Relaxed crystal structures

Mg2Al2Se5 (C2), relaxed in r2SCAN+rVV10:
{"group": "C2", "cell": {"a": 13.029, "b": 5.6, "c": 12.45, "beta": 93.03}, "sites": [["Mg", "2a", 0, 0, 0], ["Mg", "2b", 0, 0.515, 0.5], ["Mg", "4c", 0.1915, -0.0062, 0.3869], ["Al", "4c", 0.2977, -0.0013, 0.0961], ["Al", "4c", 0.8958, -0.0096, 0.2899], ["Se", "4c", 0.6551, 0.2347, 0.0553], ["Se", "4c", 0.9463, 0.2685, 0.155], ["Se", "4c", 0.2447, 0.2647, 0.2351], ["Se", "4c", 0.5387, 0.2424, 0.3305], ["Se", "4c", 0.8473, 0.2308, 0.4424]]}

Be2Al2Se5 (C2), relaxed in r2SCAN+rVV10:
{"group": "C2", "cell": {"a": 11.852, "b": 5.333, "c": 11.973, "beta": 89.44}, "sites": [["Be", "2a", 0, 0, 0], ["Be", "2b", 0, 0.5291, 0.5], ["Be", "4c", 0.1978, 0.0036, 0.4029], ["Al", "4c", 0.3001, 0.0001, 0.1015], ["Al", "4c", 0.9049, -0.0048, 0.3026], ["Se", "4c", 0.6404, 0.2492, 0.0545], ["Se", "4c", 0.9604, 0.2496, 0.1467], ["Se", "4c", 0.2423, 0.25, 0.2582], ["Se", "4c", 0.5606, 0.2457, 0.3538], ["Se", "4c", 0.8492, 0.2717, 0.4558]]}

Be2Al2Se5 (P21), relaxed in r2SCAN+rVV10:
{"group": "P2_1", "cell": {"a": 6.526, "b": 6.189, "c": 9.989, "beta": 109.26}, "sites": [["Al", "2a", 0.1728, -0.0022, 0.0073], ["Be", "2a", 0.3665, -0.0127, 0.399], ["Al", "2a", 0.9741, 0, 0.6045], ["Be", "2a", 0.5706, 0.005, 0.7954], ["Se", "2a", 0.1839, 0.385, 0.0066], ["Se", "2a", 0.7448, 0.3639, 0.1955], ["Se", "2a", 0.3775, 0.3606, 0.4017], ["Se", "2a", 0.9643, 0.3871, 0.6072], ["Se", "2a", 0.5605, 0.3625, 0.786]]}

Mg2Al2Se5 (P21), relaxed in r2SCAN+rVV10:
{"group": "P2_1", "cell": {"a": 7.021, "b": 6.498, "c": 10.523, "beta": 109.08}, "sites": [["Al", "2a", 0.1544, -0.0068, -0.0054], ["Mg", "2a", 0.3523, -0.0072, 0.3827], ["Al", "2a", 0.9736, 0, 0.6018], ["Mg", "2a", 0.5667, 0.0042, 0.8178], ["Se", "2a", 0.1486, 0.3639, -0.0201], ["Se", "2a", 0.7857, 0.358, 0.203], ["Se", "2a", 0.3566, 0.3922, 0.3996], ["Se", "2a", 0.9879, 0.3694, 0.6006], ["Se", "2a", 0.5596, 0.3955, 0.8237]]}

Li2Si2Se5 (P21), relaxed in r2SCAN+rVV10:
{"group": "P2_1", "cell": {"a": 7.094, "b": 6.137, "c": 10.044, "beta": 106.4}, "sites": [["Si", "2a", 0.1568, -0.016, -0.0123], ["Li", "2a", 0.3774, -0.0112, 0.3774], ["Si", "2a", 0.9498, -0.005, 0.5977], ["Li", "2a", 0.5749, -0.0042, 0.8352], ["Se", "2a", 0.1245, 0.3623, -0.0323], ["Se", "2a", 0.8014, 0.3622, 0.2202], ["Se", "2a", 0.3493, 0.4065, 0.3949], ["Se", "2a", 0.9751, 0.3737, 0.5978], ["Se", "2a", 0.5621, 0.4073, 0.8592]]}

Ca2Al2Se5 (P21), relaxed in r2SCAN+rVV10:
{"group": "P2_1", "cell": {"a": 7.602, "b": 6.195, "c": 10.745, "beta": 104.23}, "sites": [["Al", "2a", 0.1357, -0.008, -0.0308], ["Ca", "2a", 0.3669, -0.056, 0.3742], ["Al", "2a", 0.9637, 0.0066, 0.6008], ["Ca", "2a", 0.5606, -0.0581, 0.8755], ["Se", "2a", 0.1008, 0.3716, -0.0561], ["Se", "2a", 0.8192, 0.3531, 0.2268], ["Se", "2a", 0.3479, 0.4393, 0.3816], ["Se", "2a", 0.9964, 0.3879, 0.5998], ["Se", "2a", 0.5736, 0.4324, 0.8824]]}

Mg2Al2Se5 (Cc), relaxed in r2SCAN+rVV10:
{"group": "Cc", "cell": {"a": 13.536, "b": 7.015, "c": 10.422, "beta": 112.64}, "sites": [["Al", "4a", 0.1, 0.6593, 0.2], ["Mg", "4a", 0.2084, 0.1859, 0.4169], ["Al", "4a", 0.3068, 0.6527, 0.6131], ["Mg", "4a", 0.409, 0.1826, 0.8116], ["Se", "4a", 0.8715, 0.1468, 0.0845], ["Se", "4a", 0.9527, 0.6677, 0.2777], ["Se", "4a", 0.0595, 0.1493, 0.503], ["Se", "4a", 0.1514, 0.6621, 0.6737], ["Se", "4a", 0.247, 0.178, 0.888]]}
